Relaxed point defects in Zn2Mg3Pt3 (P63/mcm)

Each is one defect in a periodic cell, named by the atoms that it adds and removes. Nearby atoms may have rearranged, and its site needn't be the most stable one. Unless it was free, the lattice is the bulk crystal's, which may come from another functional.

One Mg vacancy (Mg35Pt36Zn24), relaxed in r2SCAN:
95
Lattice="0 0 -10.2216 0 -13.3281 0 -11.5425 6.664 0" pbc="T T T"
Zn -3.874 -2.218 -10.218
Zn -11.516 2.227 -10.213
Zn -7.662 4.409 -10.219
Mg -0.843 -11.744 -8.944
Pt -2.266 -9.334 -8.944
Mg -4.859 -8.356 -8.944
Pt -7.044 -6.656 -8.944
Mg -1.885 -6.645 -8.944
Pt -10.001 -6.531 -8.944
Mg -4.866 -4.986 -8.944
Pt -2.31 -3.976 -8.944
Pt -6.214 -2.66 -8.944
Mg -8.809 -1.916 -8.944
Mg -0.865 -1.563 -8.944
Pt -10.734 -0.036 -8.944
Mg -5.753 -0.031 -8.944
Pt -3.06 0.004 -8.944
Mg -8.682 1.686 -8.944
Pt -6.154 2.6 -8.944
Pt -9.973 3.982 -8.944
Zn -3.823 -11.105 -7.666
Zn -7.701 -4.422 -7.663
Zn -3.874 -2.218 -7.67
Zn -11.516 2.227 -7.675
Zn -7.662 4.409 -7.669
Zn -0.01 -8.83 -7.644
Pt -8.511 -6.65 -6.472
Mg -10.534 -4.999 -6.525
Mg -10.557 5.02 -6.463
Pt -1.456 -10.696 -6.446
Pt -5.344 -9.3 -6.379
Mg -2.851 -8.369 -6.4
Mg -5.836 -6.671 -6.395
Pt -0.825 -6.62 -6.364
Mg -2.87 -4.94 -6.401
Pt -5.358 -4.037 -6.365
Pt -9.253 -2.665 -6.361
Pt -1.509 -2.608 -6.43
Mg -6.734 -1.722 -6.402
Mg -9.671 0.004 -6.399
Pt -4.677 0.001 -6.389
Mg -1.988 0.013 -6.387
Mg -6.719 1.711 -6.385
Pt -9.215 2.659 -6.371
Zn -3.819 -11.109 -5.115
Zn -7.698 -8.855 -5.118
Zn -0.019 -8.882 -5.104
Zn -7.717 -4.471 -5.115
Zn 0.001 -4.402 -5.111
Zn -3.843 -2.209 -5.111
Mg -0.975 -11.618 -3.833
Pt -2.331 -9.305 -3.833
Mg -4.834 -8.353 -3.833
Pt -6.918 -6.666 -3.833
Mg -1.879 -6.661 -3.833
Mg -9.569 -6.647 -3.833
Mg -4.843 -4.969 -3.833
Pt -10.034 -4.037 -3.833
Pt -2.334 -4.024 -3.833
Pt -6.2 -2.64 -3.833
Mg -8.681 -1.692 -3.833
Mg -0.984 -1.699 -3.833
Pt -10.721 0.009 -3.833
Mg -5.731 -0.003 -3.833
Pt -3.034 0.009 -3.833
Mg -8.679 1.73 -3.833
Pt -6.165 2.643 -3.833
Pt -10.026 4.075 -3.833
Zn -3.819 -11.109 -2.551
Zn -0.019 -8.882 -2.562
Zn -7.717 -4.471 -2.551
Zn 0.001 -4.402 -2.555
Zn -3.843 -2.209 -2.555
Zn -7.698 -8.855 -2.548
Pt -5.344 -9.3 -1.287
Mg -2.851 -8.369 -1.266
Mg -5.836 -6.671 -1.271
Pt -0.825 -6.62 -1.302
Mg -2.87 -4.94 -1.265
Pt -5.358 -4.037 -1.301
Pt -9.253 -2.665 -1.305
Mg -6.734 -1.722 -1.264
Mg -9.671 0.004 -1.267
Pt -4.677 0.001 -1.277
Mg -1.988 0.013 -1.279
Mg -6.719 1.711 -1.281
Pt -9.215 2.659 -1.295
Pt -1.456 -10.696 -1.22
Pt -8.511 -6.65 -1.194
Pt -1.509 -2.608 -1.236
Mg -10.557 5.02 -1.203
Mg -10.534 -4.999 -1.141
Zn -3.823 -11.105 0
Zn -0.01 -8.83 -0.022
Zn -7.701 -4.422 -0.003

One Pt vacancy (Mg36Pt35Zn24), relaxed in r2SCAN:
95
Lattice="0 0 -10.2216 0 -13.3281 0 -11.5425 6.664 0" pbc="T T T"
Zn -3.853 -2.216 -10.22
Zn -3.853 2.216 -10.22
Mg -0.959 -11.64 -8.944
Pt -2.294 -9.321 -8.944
Mg -4.775 -8.403 -8.944
Mg -9.321 -6.664 -8.944
Mg -1.902 -6.664 -8.944
Mg -4.775 -4.925 -8.944
Pt -9.993 -4.056 -8.944
Pt -2.294 -4.007 -8.944
Pt -6.195 -2.659 -8.944
Mg -8.692 -1.705 -8.944
Mg -0.959 -1.688 -8.944
Pt -10.747 0 -8.944
Mg -5.718 0 -8.944
Pt -3.026 0 -8.944
Mg -8.692 1.705 -8.944
Pt -6.195 2.659 -8.944
Pt -9.993 4.056 -8.944
Zn -7.725 -4.42 -7.65
Zn -11.52 -2.236 -7.667
Zn -3.853 -2.216 -7.668
Zn -11.52 2.236 -7.667
Zn -3.853 2.216 -7.668
Zn -7.725 4.42 -7.65
Pt -1.517 -10.704 -6.39
Pt -5.392 -9.25 -6.442
Mg -2.865 -8.373 -6.395
Pt -8.474 -6.664 -6.376
Pt -0.812 -6.664 -6.405
Mg -10.547 -4.96 -6.399
Mg -2.865 -4.955 -6.395
Pt -5.392 -4.078 -6.442
Pt -9.221 -2.611 -6.355
Pt -1.517 -2.624 -6.39
Mg -6.701 -1.712 -6.39
Mg -9.667 0 -6.392
Pt -4.656 0 -6.378
Mg -1.969 0 -6.385
Mg -6.701 1.712 -6.39
Pt -9.221 2.611 -6.355
Mg -10.547 4.96 -6.399
Mg -5.813 -6.664 -6.336
Zn -3.863 -11.086 -5.117
Zn -0.02 -8.882 -5.11
Zn -7.691 -4.44 -5.106
Zn -0.02 -4.446 -5.11
Zn -3.863 -2.242 -5.117
Zn -7.691 4.44 -5.106
Mg -0.993 -11.625 -3.833
Pt -2.339 -9.292 -3.833
Mg -4.838 -8.379 -3.833
Mg -9.593 -6.664 -3.833
Pt -6.892 -6.664 -3.833
Mg -1.881 -6.664 -3.833
Mg -4.838 -4.949 -3.833
Pt -10.028 -4.04 -3.833
Pt -2.339 -4.036 -3.833
Pt -6.172 -2.64 -3.833
Mg -8.675 -1.701 -3.833
Mg -0.993 -1.703 -3.833
Pt -10.735 0 -3.833
Mg -5.734 0 -3.833
Pt -3.053 0 -3.833
Mg -8.675 1.701 -3.833
Pt -6.172 2.64 -3.833
Pt -10.028 4.04 -3.833
Zn -0.02 -8.882 -2.556
Zn -7.691 -4.44 -2.56
Zn -0.02 -4.446 -2.556
Zn -7.691 4.44 -2.56
Zn -3.863 -11.086 -2.55
Zn -3.863 -2.242 -2.55
Pt -1.517 -10.704 -1.276
Mg -2.865 -8.373 -1.271
Pt -8.474 -6.664 -1.29
Mg -5.813 -6.664 -1.33
Pt -0.812 -6.664 -1.261
Mg -10.547 -4.96 -1.267
Mg -2.865 -4.955 -1.271
Pt -9.221 -2.611 -1.311
Pt -1.517 -2.624 -1.276
Mg -6.701 -1.712 -1.277
Mg -9.667 0 -1.274
Pt -4.656 0 -1.288
Mg -1.969 0 -1.282
Mg -6.701 1.712 -1.277
Pt -9.221 2.611 -1.311
Mg -10.547 4.96 -1.267
Pt -5.392 -9.25 -1.224
Pt -5.392 -4.078 -1.224
Zn -7.725 -4.42 -0.016
Zn -11.52 -2.236 0.001
Zn -11.52 2.236 0.001
Zn -7.725 4.42 -0.016

One Zn vacancy (Mg36Pt36Zn23), relaxed in r2SCAN:
95
Lattice="0 0 -10.2216 0 -13.3281 0 -11.5425 6.664 0" pbc="T T T"
Zn -7.695 4.443 -10.219
Pt -2.351 -9.31 -8.984
Pt -9.999 -4.045 -8.984
Pt -10.735 0.027 -8.984
Mg -0.964 -11.614 -8.95
Mg -4.83 -8.375 -8.936
Mg -9.57 -6.659 -8.936
Pt -6.881 -6.669 -8.938
Mg -1.881 -6.686 -8.95
Mg -4.831 -4.957 -8.942
Pt -2.325 -4.041 -8.946
Pt -6.185 -2.63 -8.946
Mg -8.698 -1.692 -8.95
Mg -0.986 -1.705 -8.942
Mg -5.725 -0.002 -8.942
Pt -3.032 0.007 -8.946
Mg -8.685 1.706 -8.936
Pt -6.182 2.629 -8.938
Pt -10.022 4.039 -8.938
Zn 0 -8.885 -7.865
Zn -3.842 -11.101 -7.662
Zn -7.703 -4.441 -7.662
Zn -3.847 -2.221 -7.671
Zn -11.54 2.213 -7.662
Zn -7.695 4.443 -7.659
Pt -1.487 -10.68 -6.419
Pt -5.368 -9.303 -6.382
Mg -2.866 -8.388 -6.392
Pt -8.497 -6.661 -6.382
Mg -5.805 -6.666 -6.382
Pt -0.81 -6.7 -6.419
Mg -10.54 -4.952 -6.392
Mg -2.855 -4.969 -6.389
Pt -5.366 -4.033 -6.389
Pt -9.245 -2.612 -6.419
Pt -1.519 -2.631 -6.389
Mg -6.723 -1.707 -6.389
Mg -9.679 0.012 -6.392
Pt -4.657 0 -6.389
Mg -1.964 0.012 -6.389
Mg -6.718 1.696 -6.382
Pt -9.22 2.636 -6.382
Mg -10.562 4.97 -6.382
Zn -3.821 -11.092 -5.111
Zn 0 -8.885 -5.111
Zn 0 -4.473 -5.111
Zn -7.721 -4.428 -5.111
Zn -3.847 -2.221 -5.118
Zn -7.695 4.443 -5.104
Mg -1.002 -11.616 -3.83
Pt -2.298 -9.276 -3.803
Mg -4.819 -8.371 -3.832
Mg -9.579 -6.652 -3.832
Pt -6.885 -6.664 -3.833
Mg -1.864 -6.652 -3.83
Mg -4.824 -4.968 -3.839
Pt -10.055 -4.016 -3.803
Pt -2.322 -4.028 -3.84
Pt -6.175 -2.639 -3.84
Mg -8.676 -1.724 -3.83
Mg -0.98 -1.694 -3.839
Pt -10.732 -0.036 -3.803
Mg -5.738 -0.002 -3.839
Pt -3.045 0.003 -3.84
Mg -8.687 1.695 -3.832
Pt -6.176 2.631 -3.833
Pt -10.023 4.033 -3.833
Zn -3.84 -11.105 -2.56
Zn -0.002 -4.451 -2.56
Zn -7.701 -4.437 -2.56
Zn -3.847 -2.221 -2.563
Zn -7.695 4.443 -2.551
Zn 0 -8.885 -2.357
Pt -5.358 -9.294 -1.276
Mg -2.845 -8.356 -1.272
Pt -8.51 -6.657 -1.276
Mg -5.817 -6.666 -1.28
Mg -2.857 -4.958 -1.286
Mg -10.578 -4.95 -1.272
Pt -5.36 -4.035 -1.284
Pt -1.521 -2.625 -1.284
Mg -6.713 -1.711 -1.286
Mg -9.662 -0.022 -1.272
Pt -4.662 -0.005 -1.284
Mg -1.973 0.005 -1.286
Mg -6.712 1.707 -1.28
Pt -9.217 2.623 -1.276
Mg -10.556 4.959 -1.28
Pt -1.543 -10.709 -1.238
Pt -0.808 -6.637 -1.238
Pt -9.192 -2.646 -1.238
Zn -7.664 -4.46 0
Zn 0 -4.407 0
Zn -3.847 -2.221 -0.002
Zn -3.878 2.204 0
